Relaxed point defects in Pr3Re2O9 (P-1)

Each is one defect in a periodic cell, named by the atoms that it adds and removes. Nearby atoms may have rearranged, and its site needn't be the most stable one. Unless it was free, the lattice is the bulk crystal's, which may come from another functional.

One interstitial Re atom (O54Pr18Re13, charge +3), loosely relaxed in r2SCAN:
85
Lattice="8.0988 6.372 -0.0018 8.8234 -6.3684 -0.0004 2.8598 -1.566 -10.6196" pbc="T T T"
O 8.291 -0.23 -9.985
O 16.862 -0.207 -9.965
O 11.48 -6.641 -9.928
O 5.612 -0.379 -9.869
O 11.216 -0.37 -9.873
O 13.904 -0.271 -9.881
Re 10.114 -5.276 -9.693
Re 6.878 1.054 -9.699
Re 12.485 1.054 -9.682
Pr 12.723 -2.453 -9.505
Pr 7.18 -2.347 -9.424
Pr 9.585 3.965 -9.346
O 13.814 2.169 -8.779
O 14.337 -4.358 -8.705
O 8.854 -4.206 -8.712
O 11.205 2.019 -8.657
O 8.166 2.05 -8.667
O 11.46 -4.329 -8.615
Pr 15.373 0.594 -8.041
Pr 4.108 0.182 -7.819
Pr 9.78 0.326 -7.774
O 8.73 -1.817 -7.559
O 17.32 -1.137 -7.452
O 11.085 4.459 -7.539
O 5.938 -1.476 -7.341
O 11.774 -1.402 -7.336
O 14.747 -1.621 -7.221
Pr 6.765 2.434 -6.666
Pr 10.238 -3.522 -6.643
Pr 12.643 2.831 -6.628
O 6.94 -3.628 -6.362
O 9.291 2.751 -6.316
O 12.857 -3.521 -6.219
O 7.956 0.232 -6.161
O 13.637 0.382 -6.154
O 11.143 -6.211 -6.087
Re 7.401 -1.715 -6.105
Re 13.108 -1.581 -6.039
Re 9.818 4.578 -6.024
O 8.582 -5.582 -5.909
O 5.319 0.608 -5.751
Re 16.267 -1.184 -5.725
O 10.993 0.71 -5.707
O 8.776 -2.371 -4.946
O 11.217 4.014 -4.917
O 14.805 -2.018 -4.832
Re 6.71 -0.005 -4.565
Re 12.412 0.167 -4.561
Re 9.958 -6.229 -4.495
O 6.151 -1.937 -4.5
O 11.983 -1.867 -4.457
O 10.459 -4.334 -4.42
O 7.072 1.928 -4.355
O 12.821 2.063 -4.335
O 8.65 4.478 -4.243
Pr 12.841 -4.456 -3.978
Pr 7.124 -4.336 -4.038
Pr 9.502 1.905 -4.015
O 8.211 -0.144 -3.362
O 2.553 -0.101 -3.278
O 13.843 -0.024 -3.263
O 8.67 -5.992 -3.065
O 5.43 0.155 -3.072
O 11.092 0.242 -3.113
Pr 4.298 -1.95 -2.865
Pr 9.966 -1.886 -2.923
Pr 15.557 -1.732 -2.519
O 11.478 -3.648 -1.985
O 8.502 -3.547 -2.035
O 10.899 2.728 -2.01
O 5.28 2.817 -2.01
O 8.256 2.767 -1.956
O 5.871 -3.622 -1.949
Pr 6.925 0.847 -1.282
Pr 12.543 0.863 -1.267
Pr 10.126 -5.508 -1.186
Re 7.205 -2.606 -0.992
Re 12.761 -2.635 -0.978
Re 9.623 3.721 -0.982
O 2.811 -1.268 -0.765
O 8.507 -1.171 -0.809
O 5.822 -1.301 -0.694
O 11.403 -1.303 -0.715
O 14.062 -1.208 -0.693
O 8.235 5.092 -0.648

One interstitial Re atom (O54Pr18Re13, charge +5, atomic moments summing to 1.9 μB), loosely relaxed in r2SCAN:
85
Lattice="8.0988 6.372 -0.0018 8.8234 -6.3684 -0.0004 2.8598 -1.566 -10.6196" pbc="T T T"
O 11.278 -6.741 -10.084
O 13.848 -0.19 -10.053
O 11.207 -0.269 -9.867
O 5.543 -0.227 -9.857
O 8.316 -0.229 -9.857
Re 10.121 -5.325 -9.673
O 16.505 -0.566 -9.708
Re 6.924 1.028 -9.653
Re 12.596 1.104 -9.685
Pr 7.174 -2.443 -9.443
Pr 12.574 -2.27 -9.406
Pr 10.165 3.72 -9.411
Re 15.936 -2.425 -9.204
O 11.452 -4.358 -8.778
O 8.778 -4.391 -8.716
O 13.876 2.131 -8.677
O 8.256 2.285 -8.737
O 14.644 -4.176 -8.558
O 11.333 1.906 -8.418
O 14.487 -1.776 -7.776
Pr 9.837 0.24 -7.694
Pr 4.224 0.425 -7.67
Pr 15.407 0.481 -7.683
O 8.65 -1.9 -7.551
O 3.165 -1.768 -7.543
O 17.202 -1.652 -7.529
O 11.568 -1.461 -7.331
O 5.953 -1.394 -7.309
Pr 10.18 -3.582 -6.578
Pr 12.579 2.821 -6.534
O 12.6 -3.638 -6.398
Pr 7.098 2.773 -6.383
O 6.846 -3.612 -6.317
O 9.506 2.709 -6.259
O 11.153 -6.116 -6.216
Re 7.351 -1.709 -6.124
Re 13.069 -1.722 -6.112
O 7.973 0.221 -6.122
O 13.623 0.202 -6.105
Re 9.869 4.678 -6.135
O 8.631 -5.497 -5.79
O 5.461 0.824 -5.675
O 10.927 0.511 -5.59
O 8.657 -2.402 -4.944
O 14.409 -2.403 -4.935
O 11.18 4.089 -4.902
Re 9.917 -6.294 -4.623
O 11.807 -1.963 -4.579
O 8.517 4.526 -4.633
O 6.087 -1.798 -4.532
Re 12.392 -0.009 -4.54
Re 6.751 0.101 -4.489
O 10.428 -4.353 -4.311
O 12.772 1.913 -4.283
O 7.279 1.981 -4.179
Pr 7.132 -4.403 -4.041
Pr 12.81 -4.316 -4.029
Pr 9.73 1.949 -3.969
O 2.521 -0.134 -3.393
O 8.183 -0.2 -3.33
O 13.799 -0.262 -3.244
O 16.704 0.261 -3.192
O 5.453 0.307 -3.059
Pr 9.904 -1.945 -3.023
O 11.124 0.108 -2.989
Pr 15.672 -1.89 -2.924
Pr 4.299 -1.792 -2.854
O 8.475 -3.62 -2.031
O 5.887 -3.533 -2.032
O 8.392 2.761 -1.953
O 11.002 2.809 -1.987
O 11.49 -3.392 -1.875
O 5.348 2.866 -1.947
Pr 10.078 -5.423 -1.377
Pr 12.593 1.01 -1.352
Pr 6.951 0.932 -1.237
Re 7.195 -2.617 -0.975
Re 9.685 3.796 -0.988
Re 12.887 -2.59 -0.882
O 8.304 5.159 -0.906
O 8.512 -1.267 -0.803
O 2.861 -1.158 -0.8
O 5.833 -1.274 -0.675
O 14.18 -1.206 -0.355
O 11.736 -1.089 -0.138

One interstitial Re atom (O54Pr18Re13, charge +7, atomic moments summing to 1.9 μB), loosely relaxed in r2SCAN:
85
Lattice="8.0988 6.372 -0.0018 8.8234 -6.3684 -0.0004 2.8598 -1.566 -10.6196" pbc="T T T"
O 11.255 -6.747 -10.068
O 13.846 -0.185 -10.038
O 5.563 -0.277 -9.801
O 11.212 -0.274 -9.832
O 8.326 -0.247 -9.817
Re 10.149 -5.292 -9.671
O 16.463 -0.643 -9.658
Re 12.6 1.114 -9.666
Re 6.928 1.012 -9.631
Pr 7.151 -2.458 -9.493
Pr 12.563 -2.253 -9.405
Pr 10.145 3.697 -9.423
Re 15.889 -2.467 -9.229
O 11.472 -4.348 -8.763
O 8.778 -4.43 -8.72
O 13.877 2.137 -8.652
O 8.242 2.29 -8.716
O 14.632 -4.21 -8.542
O 11.321 1.897 -8.407
O 14.495 -1.801 -7.77
Pr 9.849 0.209 -7.686
Pr 4.226 0.428 -7.653
Pr 15.4 0.457 -7.672
O 8.619 -1.954 -7.566
O 3.144 -1.782 -7.54
O 17.247 -1.651 -7.442
O 11.544 -1.518 -7.301
O 5.934 -1.43 -7.233
Pr 10.213 -3.587 -6.596
Pr 12.574 2.793 -6.544
O 12.628 -3.668 -6.369
Pr 7.115 2.772 -6.392
O 6.868 -3.642 -6.284
O 11.124 -6.119 -6.211
O 9.547 2.706 -6.229
Re 7.364 -1.764 -6.14
Re 13.082 -1.737 -6.105
O 7.927 0.182 -6.137
O 13.58 0.194 -6.135
Re 9.885 4.666 -6.137
O 8.632 -5.546 -5.744
O 10.891 0.445 -5.556
O 5.47 0.771 -5.632
O 8.675 -2.339 -4.966
O 14.437 -2.398 -4.939
O 11.195 4.157 -4.915
Re 9.92 -6.238 -4.57
O 8.56 4.575 -4.61
O 11.851 -1.979 -4.536
O 6.144 -1.775 -4.492
Re 12.385 -0.025 -4.535
Re 6.763 0.138 -4.444
O 10.402 -4.311 -4.309
O 12.718 1.918 -4.297
O 7.289 1.988 -4.174
Pr 7.083 -4.429 -3.984
Pr 12.807 -4.299 -4
Pr 9.774 1.939 -3.932
O 8.202 -0.199 -3.369
O 2.536 -0.075 -3.402
O 13.842 -0.207 -3.279
O 8.635 -6.085 -3.147
Pr 9.927 -1.962 -3.009
O 11.149 0.087 -2.959
O 5.488 0.334 -3.036
Pr 15.671 -1.884 -2.91
Pr 4.315 -1.786 -2.819
O 8.469 -3.61 -2.029
O 5.881 -3.53 -2.011
O 8.4 2.748 -1.952
O 11.012 2.82 -1.977
O 11.488 -3.424 -1.872
O 5.349 2.863 -1.946
Pr 10.077 -5.413 -1.291
Pr 12.589 1.01 -1.323
Pr 6.943 0.952 -1.157
Re 7.206 -2.603 -0.97
Re 9.677 3.795 -0.987
Re 12.882 -2.625 -0.868
O 8.294 5.152 -0.902
O 8.495 -1.233 -0.82
O 2.844 -1.139 -0.829
O 5.817 -1.266 -0.69
O 14.156 -1.22 -0.367
O 11.711 -1.123 -0.134

One interstitial Re atom (O54Pr18Re13, charge -1), loosely relaxed in r2SCAN:
85
Lattice="8.0988 6.372 -0.0018 8.8234 -6.3684 -0.0004 2.8598 -1.566 -10.6196" pbc="T T T"
O 11.506 -6.732 -10.286
O 14.031 -0.202 -9.964
O 5.511 -0.434 -9.885
O 8.261 -0.269 -9.943
O 11.329 -0.329 -9.873
O 16.978 -0.386 -9.823
Re 10.221 -5.264 -9.748
Re 6.838 1.075 -9.698
Re 12.613 1.108 -9.65
Re 12.815 -5.389 -9.617
Pr 12.792 -2.249 -9.486
Pr 7.21 -2.457 -9.356
Pr 9.528 3.943 -9.432
O 11.475 -4.067 -8.747
O 8.851 -4.38 -8.587
O 11.282 1.998 -8.597
O 8.193 2.069 -8.622
O 13.949 2.072 -8.628
O 14.275 -4.619 -8.423
Pr 15.52 0.229 -7.836
Pr 9.771 0.335 -7.753
O 11.006 4.483 -7.667
O 14.276 -1.894 -7.588
O 8.635 -1.771 -7.57
O 5.945 -1.595 -7.254
O 17.135 -1.574 -7.287
O 11.519 -1.454 -7.274
Pr 4.249 -0.014 -7.064
Pr 10.16 -3.494 -6.681
Pr 6.956 2.763 -6.551
Pr 12.66 2.759 -6.638
O 10.877 -6.074 -6.329
O 7.077 -3.582 -6.152
O 12.501 -3.607 -6.203
O 13.578 0.255 -6.23
O 9.444 2.737 -6.173
Re 13.011 -1.688 -6.071
O 7.96 0.322 -6.133
Re 9.805 4.633 -6.085
Re 7.46 -1.644 -5.964
O 10.99 0.703 -5.697
O 16.399 0.439 -5.605
O 5.489 0.996 -5.504
O 3.442 -1.924 -5.198
O 8.981 -2.079 -4.981
O 14.43 -2.321 -4.925
Re 9.855 -6.309 -4.627
Re 12.4 0.093 -4.578
O 10.234 -4.387 -4.438
O 11.848 -1.836 -4.41
Re 6.838 0.123 -4.441
O 12.813 2.064 -4.391
O 6.335 -1.84 -4.297
O 8.814 4.449 -4.332
O 7.307 2.066 -4.227
Pr 7.138 -4.449 -3.966
Pr 12.756 -4.313 -3.953
Pr 9.646 1.929 -3.925
O 13.904 -0.074 -3.368
O 2.636 -0.045 -3.443
O 8.343 -0.061 -3.315
O 16.754 0.184 -3.041
O 5.499 0.261 -3.018
O 11.182 0.267 -3.044
Pr 4.309 -1.853 -2.911
Pr 15.612 -1.931 -2.878
Pr 9.99 -1.826 -2.785
O 8.431 -3.497 -2.151
O 10.951 2.827 -2.062
O 5.823 -3.601 -1.958
O 11.483 -3.607 -2.014
O 5.295 2.803 -1.985
O 8.348 2.688 -1.886
Pr 10.263 -5.64 -1.432
Pr 6.879 0.912 -1.162
Pr 12.685 0.87 -1.22
Re 7.187 -2.579 -1.009
Re 12.768 -2.599 -0.941
Re 9.654 3.755 -0.939
O 2.888 -1.209 -0.824
O 14.103 -1.199 -0.816
O 8.447 -1.129 -0.844
O 5.783 -1.291 -0.661
O 11.42 -1.194 -0.713
O 8.247 5.013 -0.671

One interstitial Re atom (O54Pr18Re13, charge +2, atomic moments summing to 1 μB), loosely relaxed in r2SCAN:
85
Lattice="8.0988 6.372 -0.0018 8.8234 -6.3684 -0.0004 2.8598 -1.566 -10.6196" pbc="T T T"
O 8.3 -0.235 -9.954
O 13.858 -0.235 -10.004
O 16.879 -0.242 -9.972
O 11.487 -6.67 -9.929
O 5.639 -0.39 -9.871
O 11.192 -0.362 -9.889
Re 10.137 -5.293 -9.661
Re 6.904 1.07 -9.677
Re 12.422 1.074 -9.727
Pr 12.802 -2.444 -9.395
Pr 7.144 -2.32 -9.402
Pr 9.622 3.893 -9.424
O 13.751 2.186 -8.81
O 14.331 -4.415 -8.685
O 11.132 2.016 -8.685
O 11.484 -4.35 -8.617
O 8.872 -4.3 -8.612
O 8.163 2.054 -8.609
Pr 15.276 0.534 -8.266
Pr 4.101 0.136 -7.785
Pr 9.786 0.252 -7.751
O 8.672 -1.849 -7.556
O 11.036 4.446 -7.558
O 14.658 -1.744 -7.481
O 17.299 -1.345 -7.468
O 11.627 -1.511 -7.369
O 5.922 -1.468 -7.321
Pr 10.299 -3.47 -6.613
Pr 6.701 2.441 -6.609
Pr 12.612 2.799 -6.63
O 6.889 -3.607 -6.299
O 12.931 -3.56 -6.218
O 13.693 0.367 -6.19
O 9.208 2.811 -6.189
O 11.025 -6.157 -6.144
Re 7.381 -1.73 -6.067
Re 13.134 -1.589 -6.09
O 7.94 0.243 -6.124
Re 16.198 -0.876 -6.022
Re 9.818 4.594 -5.957
O 11.029 0.814 -5.768
O 5.284 0.568 -5.709
O 8.515 -5.486 -5.613
O 14.902 -1.903 -5.028
O 11.36 4.169 -5.027
O 8.806 -2.328 -4.949
Re 12.407 0.141 -4.605
O 11.894 -1.817 -4.514
Re 6.693 -0.012 -4.53
Re 10.013 -6.25 -4.432
O 10.492 -4.311 -4.386
O 6.181 -1.933 -4.42
O 6.996 1.956 -4.313
O 12.8 2.078 -4.322
Pr 12.855 -4.44 -3.957
Pr 7.077 -4.3 -3.956
Pr 9.482 1.905 -3.974
O 9.032 4.418 -3.993
O 8.196 -0.133 -3.323
O 2.636 -0.031 -3.259
O 13.885 -0.018 -3.325
O 8.691 -6.018 -3.051
O 11.089 0.233 -3.136
O 5.419 0.14 -3.033
Pr 9.988 -1.897 -2.915
Pr 4.27 -1.951 -2.847
Pr 15.655 -1.807 -2.729
O 11.505 -3.627 -1.958
O 8.485 -3.54 -2.015
O 10.896 2.713 -1.998
O 5.298 2.823 -2.032
O 5.86 -3.598 -1.902
O 8.236 2.703 -1.947
Pr 6.901 0.834 -1.257
Pr 12.581 0.833 -1.341
Pr 10.145 -5.497 -1.171
Re 12.812 -2.616 -0.963
Re 9.596 3.717 -1.022
Re 7.216 -2.59 -0.93
O 2.797 -1.269 -0.786
O 14.112 -1.199 -0.779
O 11.441 -1.295 -0.7
O 8.507 -1.189 -0.731
O 8.225 5.091 -0.733
O 5.805 -1.311 -0.627

One interstitial Re atom (O54Pr18Re13, charge +4, atomic moments summing to 1 μB), loosely relaxed in r2SCAN:
85
Lattice="8.0988 6.372 -0.0018 8.8234 -6.3684 -0.0004 2.8598 -1.566 -10.6196" pbc="T T T"
O 11.277 -6.743 -10.084
O 13.844 -0.195 -10.061
O 11.198 -0.263 -9.887
O 5.539 -0.216 -9.871
O 8.312 -0.22 -9.869
Re 10.12 -5.326 -9.665
O 16.503 -0.557 -9.705
Re 6.926 1.032 -9.659
Re 12.589 1.098 -9.688
Pr 7.177 -2.427 -9.386
Pr 12.568 -2.265 -9.401
Pr 10.165 3.717 -9.417
Re 15.931 -2.422 -9.199
O 11.452 -4.358 -8.78
O 8.782 -4.383 -8.704
O 13.88 2.121 -8.686
O 8.254 2.291 -8.739
O 14.641 -4.171 -8.563
O 11.338 1.915 -8.42
O 14.485 -1.772 -7.782
Pr 9.833 0.249 -7.691
Pr 4.233 0.411 -7.669
Pr 15.407 0.487 -7.679
O 8.668 -1.866 -7.538
O 3.153 -1.77 -7.549
O 17.198 -1.652 -7.529
O 5.935 -1.391 -7.328
O 11.576 -1.437 -7.342
Pr 10.155 -3.567 -6.563
Pr 12.612 2.85 -6.539
O 12.587 -3.624 -6.402
Pr 7.086 2.749 -6.374
O 6.857 -3.602 -6.323
O 9.494 2.705 -6.256
O 11.156 -6.123 -6.212
Re 7.351 -1.667 -6.091
Re 13.064 -1.721 -6.11
O 13.627 0.203 -6.106
O 7.998 0.253 -6.117
Re 9.864 4.668 -6.132
O 8.63 -5.505 -5.79
O 5.451 0.851 -5.699
O 10.93 0.515 -5.587
O 8.669 -2.445 -4.914
O 14.415 -2.394 -4.941
O 11.185 4.087 -4.912
Re 9.924 -6.299 -4.624
O 11.806 -1.962 -4.581
O 8.518 4.519 -4.629
O 6.067 -1.836 -4.528
Re 12.397 -0.002 -4.542
Re 6.748 0.055 -4.52
O 10.452 -4.374 -4.306
O 12.791 1.915 -4.288
O 7.263 1.969 -4.176
Pr 7.149 -4.373 -4.058
Pr 12.84 -4.331 -4.042
Pr 9.687 1.915 -3.968
O 2.509 -0.166 -3.376
O 8.209 -0.186 -3.307
O 13.79 -0.276 -3.235
O 16.701 0.267 -3.198
O 5.432 0.272 -3.063
Pr 9.896 -1.932 -3.019
O 11.129 0.112 -2.989
Pr 15.674 -1.888 -2.93
Pr 4.299 -1.806 -2.858
O 8.479 -3.619 -2.019
O 5.89 -3.543 -2.024
O 8.384 2.774 -1.951
O 10.992 2.796 -1.989
O 5.349 2.868 -1.952
O 11.495 -3.392 -1.873
Pr 10.08 -5.419 -1.387
Pr 12.597 1.006 -1.354
Pr 6.955 0.915 -1.298
Re 7.19 -2.618 -0.964
Re 9.692 3.799 -0.993
Re 12.887 -2.586 -0.884
O 8.308 5.167 -0.911
O 8.516 -1.273 -0.79
O 2.868 -1.167 -0.78
O 5.834 -1.284 -0.659
O 14.177 -1.194 -0.353
O 11.732 -1.087 -0.137

One interstitial O atom (O55Pr18Re12, charge +2, atomic moments summing to 1.8 μB), loosely relaxed in r2SCAN:
85
Lattice="8.0988 6.372 -0.0018 8.8234 -6.3684 -0.0004 2.8598 -1.566 -10.6196" pbc="T T T"
O 13.881 -4.812 -10.53
O 13.956 -0.287 -9.958
O 11.503 -6.654 -9.941
O 16.927 -0.357 -9.866
O 11.234 -0.308 -9.853
O 8.269 -0.239 -9.914
Re 10.14 -5.323 -9.67
Re 12.567 1.027 -9.687
O 5.708 -0.618 -9.609
Re 6.823 0.997 -9.609
Pr 13.032 -2.676 -9.513
Pr 7.187 -2.504 -9.414
Pr 9.573 3.933 -9.442
O 11.466 -4.323 -8.67
O 8.229 2.026 -8.716
O 13.917 2.027 -8.666
O 8.846 -4.396 -8.58
O 11.301 1.999 -8.597
O 14.566 -4.505 -8.243
Pr 4.136 0.235 -7.751
Pr 9.788 0.335 -7.801
Pr 15.446 0.288 -7.781
O 14.286 -1.858 -7.596
O 8.634 -1.821 -7.578
O 11.074 4.481 -7.583
O 17.185 -1.5 -7.275
O 11.531 -1.46 -7.246
O 5.87 -1.533 -7.141
Pr 10.18 -3.535 -6.67
Pr 12.636 2.78 -6.651
Pr 7.014 2.859 -6.568
O 7.003 -3.631 -6.269
O 12.578 -3.602 -6.289
O 9.389 2.738 -6.267
O 11.065 -6.141 -6.205
O 13.586 0.255 -6.21
Re 7.399 -1.703 -6.079
Re 13.015 -1.685 -6.132
O 7.913 0.256 -6.149
Re 9.843 4.645 -6.087
O 11.048 0.764 -5.741
O 8.475 -5.787 -5.632
O 5.29 0.577 -5.62
O 11.24 4.116 -4.96
O 8.789 -2.244 -4.947
O 14.365 -2.246 -4.934
Re 12.382 0.177 -4.568
Re 9.915 -6.232 -4.522
O 11.803 -1.75 -4.499
Re 6.714 0.132 -4.512
O 10.333 -4.337 -4.432
O 6.247 -1.828 -4.391
O 12.868 2.073 -4.364
O 8.648 4.53 -4.436
O 7.111 2.048 -4.325
Pr 7.181 -4.36 -3.983
Pr 12.817 -4.35 -4.039
Pr 9.56 2.017 -3.978
O 2.592 -0.072 -3.393
O 13.858 -0.062 -3.388
O 8.203 -0.049 -3.328
O 11.1 0.361 -3.141
O 8.714 -6.072 -2.999
O 5.472 0.285 -3.015
Pr 4.325 -1.855 -2.859
Pr 9.954 -1.795 -2.876
Pr 15.57 -1.827 -2.82
O 11.531 -3.569 -2.235
O 5.89 -3.582 -1.976
O 8.513 -3.525 -2.022
O 5.251 2.845 -1.976
O 8.294 2.764 -1.959
O 10.927 2.832 -2.049
Pr 6.919 0.891 -1.178
Pr 12.582 0.963 -1.248
Pr 10.249 -5.386 -1.117
Re 12.687 -2.619 -0.984
O 11.45 -1.093 -0.965
Re 9.624 3.775 -0.956
Re 7.217 -2.603 -0.949
O 14.038 -1.25 -0.797
O 2.835 -1.2 -0.8
O 5.797 -1.298 -0.677
O 8.472 -1.183 -0.732
O 8.241 5.073 -0.654

One interstitial O atom (O55Pr18Re12, charge +4), loosely relaxed in r2SCAN:
85
Lattice="8.0988 6.372 -0.0018 8.8234 -6.3684 -0.0004 2.8598 -1.566 -10.6196" pbc="T T T"
O 13.899 -4.775 -10.458
O 11.506 -6.654 -9.897
O 13.978 -0.287 -9.93
O 8.281 -0.238 -9.896
O 16.936 -0.374 -9.841
O 11.278 -0.349 -9.831
Re 10.131 -5.325 -9.653
Re 12.572 1.028 -9.673
O 5.71 -0.629 -9.588
Re 6.841 0.979 -9.58
Pr 12.963 -2.617 -9.543
Pr 9.57 3.919 -9.474
Pr 7.184 -2.522 -9.437
O 11.454 -4.314 -8.653
O 8.251 2.03 -8.704
O 8.831 -4.41 -8.568
O 11.307 1.983 -8.591
O 13.929 2.019 -8.643
O 14.623 -4.601 -8.172
Pr 4.113 0.244 -7.752
Pr 9.783 0.329 -7.791
Pr 15.433 0.255 -7.804
O 14.281 -1.911 -7.596
O 8.621 -1.825 -7.587
O 11.08 4.448 -7.569
O 11.542 -1.484 -7.222
O 17.216 -1.52 -7.236
O 5.872 -1.552 -7.098
Pr 10.165 -3.537 -6.687
Pr 12.663 2.751 -6.664
Pr 7.038 2.833 -6.569
O 12.575 -3.628 -6.262
O 9.433 2.715 -6.257
O 11.023 -6.165 -6.196
O 7.067 -3.645 -6.232
O 13.575 0.225 -6.215
Re 7.411 -1.718 -6.079
Re 13.029 -1.727 -6.133
O 7.862 0.263 -6.148
Re 9.868 4.608 -6.097
O 11.054 0.722 -5.733
O 5.263 0.533 -5.571
O 16.568 0.499 -5.613
O 8.837 -2.136 -4.976
O 11.235 4.16 -4.961
O 14.374 -2.228 -4.938
Re 12.374 0.177 -4.554
Re 9.88 -6.201 -4.479
O 11.837 -1.752 -4.473
Re 6.697 0.156 -4.486
O 10.248 -4.32 -4.41
O 6.296 -1.824 -4.356
O 12.845 2.076 -4.371
O 8.679 4.538 -4.427
O 7.089 2.06 -4.307
Pr 12.8 -4.344 -3.996
Pr 7.156 -4.364 -3.944
Pr 9.557 2.018 -3.935
O 2.581 -0.069 -3.442
O 13.857 -0.054 -3.406
O 8.189 -0.03 -3.324
O 11.103 0.364 -3.136
O 8.711 -6.063 -2.971
O 5.471 0.305 -2.987
Pr 9.946 -1.798 -2.864
Pr 4.344 -1.852 -2.825
Pr 15.57 -1.844 -2.8
O 11.497 -3.578 -2.201
O 5.875 -3.601 -1.968
O 8.498 -3.528 -2.015
O 10.926 2.839 -2.047
O 5.216 2.867 -1.979
O 8.292 2.762 -1.946
Pr 12.58 0.953 -1.213
Pr 6.938 0.875 -1.147
Pr 10.251 -5.367 -1.042
Re 12.673 -2.616 -0.965
O 11.43 -1.104 -0.977
Re 7.205 -2.617 -0.946
Re 9.629 3.775 -0.946
O 2.832 -1.188 -0.818
O 14.028 -1.247 -0.788
O 5.784 -1.309 -0.69
O 8.448 -1.177 -0.75
O 8.244 5.073 -0.653

One interstitial O atom (O55Pr18Re12, charge -2), loosely relaxed in r2SCAN:
85
Lattice="8.0988 6.372 -0.0018 8.8234 -6.3684 -0.0004 2.8598 -1.566 -10.6196" pbc="T T T"
O 13.79 -4.822 -10.538
O 11.477 -6.656 -9.961
O 13.937 -0.273 -9.971
O 8.259 -0.257 -9.91
O 11.191 -0.261 -9.905
O 16.899 -0.332 -9.886
Re 10.137 -5.319 -9.675
O 5.694 -0.637 -9.687
Re 6.798 1.031 -9.662
Re 12.556 1.029 -9.695
Pr 13.077 -2.702 -9.45
Pr 7.185 -2.465 -9.352
Pr 9.542 3.924 -9.397
O 11.458 -4.332 -8.668
O 8.224 2.04 -8.71
O 13.903 2.036 -8.671
O 8.846 -4.376 -8.584
O 11.294 2.019 -8.601
O 14.555 -4.424 -8.271
Pr 4.18 0.235 -7.765
Pr 9.771 0.343 -7.809
Pr 15.451 0.32 -7.761
O 14.315 -1.804 -7.567
O 11.083 4.512 -7.573
O 8.663 -1.813 -7.544
O 17.171 -1.459 -7.309
O 11.529 -1.427 -7.299
O 5.869 -1.505 -7.19
Pr 10.179 -3.533 -6.618
Pr 12.62 2.806 -6.617
Pr 6.996 2.878 -6.536
O 6.944 -3.607 -6.286
O 12.554 -3.568 -6.31
O 9.355 2.771 -6.28
O 11.151 -6.125 -6.186
O 13.631 0.294 -6.189
Re 12.995 -1.631 -6.105
O 7.988 0.261 -6.126
Re 9.828 4.696 -6.061
Re 7.389 -1.67 -6.041
O 11.037 0.818 -5.768
O 8.526 -5.657 -5.694
O 5.326 0.646 -5.676
O 8.751 -2.359 -4.881
O 14.342 -2.324 -4.887
O 11.21 4.036 -4.915
Re 9.94 -6.277 -4.553
Re 12.384 0.133 -4.603
O 11.733 -1.775 -4.529
Re 6.74 0.075 -4.543
O 8.576 4.518 -4.467
O 10.409 -4.368 -4.415
O 6.172 -1.858 -4.423
O 12.89 2.046 -4.351
O 7.165 2.01 -4.314
Pr 12.838 -4.367 -4.075
Pr 7.196 -4.368 -4.022
Pr 9.576 1.996 -4.018
O 2.597 -0.117 -3.343
O 8.214 -0.103 -3.288
O 13.861 -0.083 -3.346
O 11.086 0.32 -3.144
O 8.698 -6.096 -3.03
O 5.453 0.244 -3.045
Pr 4.307 -1.873 -2.871
Pr 9.975 -1.821 -2.856
Pr 15.54 -1.827 -2.828
O 11.565 -3.614 -2.237
O 5.904 -3.566 -1.972
O 8.521 -3.551 -2.003
O 5.283 2.814 -1.972
O 8.303 2.768 -1.956
O 10.93 2.799 -2.043
Pr 12.597 0.932 -1.312
Pr 10.267 -5.374 -1.159
Pr 6.847 0.934 -1.23
Re 9.626 3.772 -0.953
Re 7.229 -2.594 -0.935
Re 12.687 -2.644 -0.938
O 11.475 -1.065 -0.889
O 2.877 -1.25 -0.783
O 14.068 -1.249 -0.786
O 5.816 -1.287 -0.651
O 8.504 -1.213 -0.691
O 8.267 5.08 -0.623
